Relaxed surfaces of Sc4HfN4 (R-3m)

Miller indices refer to the conventional cell with roughly a = 3.2 Å, c = 39.4 Å. A slab's termination, or an adsorbate's site, needn't be the most stable one. Unless it was free, the lattice is the bulk crystal's, which may come from another functional.

A (0001) slab with H added as an adsorbate (HHf3N12Sc12), relaxed in RPBE with the first 18 atoms held:
28
Lattice="0 5.6021 0 -4.8515 2.801 0 0 0 25.2865" pbc="T T F"
Sc 0 0 6.225
Sc -1.617 2.801 6.225
Sc -3.234 5.602 6.225
N -3.234 1.867 7.422
N 0 1.867 7.422
N -1.617 4.668 7.422
Sc -1.617 0.934 8.742
Sc -3.234 3.735 8.742
Sc 0 3.735 8.742
N 0 0 10.126
N -1.617 2.801 10.126
N -3.234 5.602 10.126
Hf -3.234 1.867 11.393
Hf 0 1.867 11.393
Hf -1.617 4.668 11.393
N -1.617 0.934 12.661
N -3.234 3.735 12.661
N 0 3.735 12.661
Sc 0 0 14.031
Sc -1.617 2.801 14.036
Sc -3.234 5.602 14.036
N -3.239 1.87 15.367
N 0 1.862 15.367
N -1.613 4.671 15.367
Sc -1.587 0.916 16.548
Sc -3.265 3.717 16.547
Sc 0 3.77 16.547
H 0 0 17.554

A (0001) slab with H added as an adsorbate (HHf3N12Sc12), relaxed in RPBE with the first 18 atoms held:
28
Lattice="0 5.6021 0 -4.8515 2.801 0 0 0 25.2865" pbc="T T F"
Sc 0 0 6.225
Sc -1.617 2.801 6.225
Sc -3.234 5.602 6.225
N -3.234 1.867 7.422
N 0 1.867 7.422
N -1.617 4.668 7.422
Sc -1.617 0.934 8.742
Sc -3.234 3.735 8.742
Sc 0 3.735 8.742
N 0 0 10.126
N -1.617 2.801 10.126
N -3.234 5.602 10.126
Hf -3.234 1.867 11.393
Hf 0 1.867 11.393
Hf -1.617 4.668 11.393
N -1.617 0.934 12.661
N -3.234 3.735 12.661
N 0 3.735 12.661
Sc -0.015 0.009 14.047
Sc -1.602 2.81 14.047
Sc -3.234 5.585 14.047
N -3.234 1.867 15.287
N 0 1.867 15.385
N -1.617 4.668 15.385
Sc -1.682 0.971 16.576
Sc -3.234 3.66 16.576
Sc -4.787 6.573 16.576
H -3.234 1.867 17.773

A (0001) slab with OH added as an adsorbate (HHf3N12OSc12), relaxed in RPBE with the first 18 atoms held:
29
Lattice="0 5.6021 0 -4.8515 2.801 0 0 0 25.2865" pbc="T T F"
Sc 0 0 6.225
Sc -1.617 2.801 6.225
Sc -3.234 5.602 6.225
N -3.234 1.867 7.422
N 0 1.867 7.422
N -1.617 4.668 7.422
Sc -1.617 0.934 8.742
Sc -3.234 3.735 8.742
Sc 0 3.735 8.742
N 0 0 10.126
N -1.617 2.801 10.126
N -3.234 5.602 10.126
Hf -3.234 1.867 11.393
Hf 0 1.867 11.393
Hf -1.617 4.668 11.393
N -1.617 0.934 12.661
N -3.234 3.735 12.661
N 0 3.735 12.661
Sc 0 0 14.024
Sc -1.617 2.801 14.039
Sc -3.234 5.602 14.039
N 0 1.843 15.366
N -3.256 1.88 15.366
N -1.596 4.681 15.366
Sc -3.269 3.715 16.554
Sc -1.582 6.515 16.554
Sc -4.851 6.576 16.554
O 0 0 17.806
H 0 0.001 18.773

A (0001) slab with OH added as an adsorbate (HHf3N12OSc12), relaxed in RPBE with the first 18 atoms held:
29
Lattice="0 5.6021 0 -4.8515 2.801 0 0 0 25.2865" pbc="T T F"
Sc 0 0 6.225
Sc -1.617 2.801 6.225
Sc -3.234 5.602 6.225
N -3.234 1.867 7.422
N 0 1.867 7.422
N -1.617 4.668 7.422
Sc -1.617 0.934 8.742
Sc -3.234 3.735 8.742
Sc 0 3.735 8.742
N 0 0 10.126
N -1.617 2.801 10.126
N -3.234 5.602 10.126
Hf -3.234 1.867 11.393
Hf 0 1.867 11.393
Hf -1.617 4.668 11.393
N -1.617 0.934 12.661
N -3.234 3.735 12.661
N 0 3.735 12.661
Sc -0.017 0.01 14.05
Sc -1.6 2.811 14.05
Sc -3.234 5.582 14.051
N -3.234 1.867 15.3
N 0 1.868 15.384
N -1.618 4.669 15.384
Sc -1.672 0.966 16.571
Sc -3.234 3.67 16.571
Sc -4.797 6.568 16.571
O -3.234 7.466 17.905
H -3.234 7.465 18.874

A (0001) slab with O added as an adsorbate (Hf4N16OSc16), relaxed in r2SCAN with the first 20 atoms held:
37
Lattice="6.4003 0 0 -3.2001 5.5428 0 0 0 25.1837" pbc="T T F"
Sc 0 0 6.218
Sc 3.2 0 6.218
Sc -1.6 2.771 6.218
Sc 1.6 2.771 6.218
N 0 1.848 7.423
N 3.2 1.848 7.423
N -1.6 4.619 7.423
N 1.6 4.619 7.423
Sc 1.6 0.924 8.714
Sc 4.8 0.924 8.714
Sc 0 3.695 8.714
Sc 3.2 3.695 8.714
N 0 0 10.09
N 3.2 0 10.09
N -1.6 2.771 10.09
N 1.6 2.771 10.09
Hf 0 1.848 11.342
Hf 3.2 1.848 11.342
Hf -1.6 4.619 11.342
Hf 1.6 4.619 11.342
N 1.6 0.924 12.6
N 4.8 0.924 12.6
N 0 3.695 12.6
N 3.2 3.695 12.593
Sc 3.2 0 13.938
Sc 0 0.022 13.984
Sc -1.581 2.76 13.984
Sc 1.58 2.76 13.984
N 3.2 1.862 15.25
N -1.613 4.611 15.25
N 1.612 4.611 15.25
N -0.001 1.847 15.258
Sc 3.199 3.695 16.413
Sc 1.662 0.888 16.531
Sc 4.737 0.888 16.531
Sc 0 3.767 16.531
O 3.199 -0.001 17.476

A (0001) slab with HfN2Sc2 beyond the crystal's formula (Hf2N6Sc6), relaxed in r2SCAN:
14
Lattice="3.2001 0 0 -1.6001 2.7714 0 0 0 33.3344" pbc="T T F"
Sc 0 0 7.567
N 0 1.848 8.825
Hf 1.6 0.924 10.1
N 0 0 11.396
Sc 0 1.848 12.693
N 1.6 0.924 14.049
Sc 0 0 15.198
Sc 1.6 0.924 18.136
N 0 0 19.285
Sc 0 1.848 20.642
N 1.6 0.924 21.939
Hf 0 0 23.235
N 0 1.848 24.509
Sc 1.6 0.924 25.767

A (0001) slab with N2Sc4 beyond the crystal's formula (HfN6Sc8), relaxed in r2SCAN:
15
Lattice="3.2001 0 0 -1.6001 2.7714 0 0 0 36.0377" pbc="T T F"
Sc 0 0 7.529
N 0 1.848 8.803
Sc 1.6 0.924 9.979
Sc 0 1.848 12.922
N 1.6 0.924 14.081
Sc 0 0 15.415
N 0 1.848 16.753
Hf 1.6 0.924 18.019
N 0 0 19.285
Sc 0 1.848 20.622
N 1.6 0.924 21.956
Sc 0 0 23.115
Sc 1.6 0.924 26.058
N 0 0 27.234
Sc 0 1.848 28.509
